Relaxed surfaces of MgSn4Nb6C8Hf4 (R-3m)

Miller indices refer to the conventional cell with roughly a = 3.2 Å, c = 114.5 Å. A slab's termination, or an adsorbate's site, needn't be the most stable one. Unless it was free, the lattice is the bulk crystal's, which may come from another functional.

A (0001) slab (8 C, 4 Hf, 1 Mg, 6 Nb and 4 Sn atoms), relaxed in r2SCAN:
23
Lattice="3.2341 0 0 -1.6171 2.8008 0 0 0 49.7393" pbc="T T F"
Sn 0 0 7.32
Nb 0 1.867 9.827
C 1.617 0.934 10.96
Hf 0 0 12.361
C 0 1.867 13.711
Nb 1.617 0.934 14.963
C 0 0 16.246
Hf 0 1.867 17.61
C 1.617 0.934 18.974
Nb 0 0 20.157
Sn 0 1.867 22.484
Mg 1.617 0.934 24.87
Sn 0 0 27.256
Nb 0 1.867 29.582
C 1.617 0.934 30.765
Hf 0 0 32.129
C 0 1.867 33.494
Nb 1.617 0.934 34.776
C 0 0 36.028
Hf 0 1.867 37.378
C 1.617 0.934 38.779
Nb 0 0 39.912
Sn 0 1.867 42.419
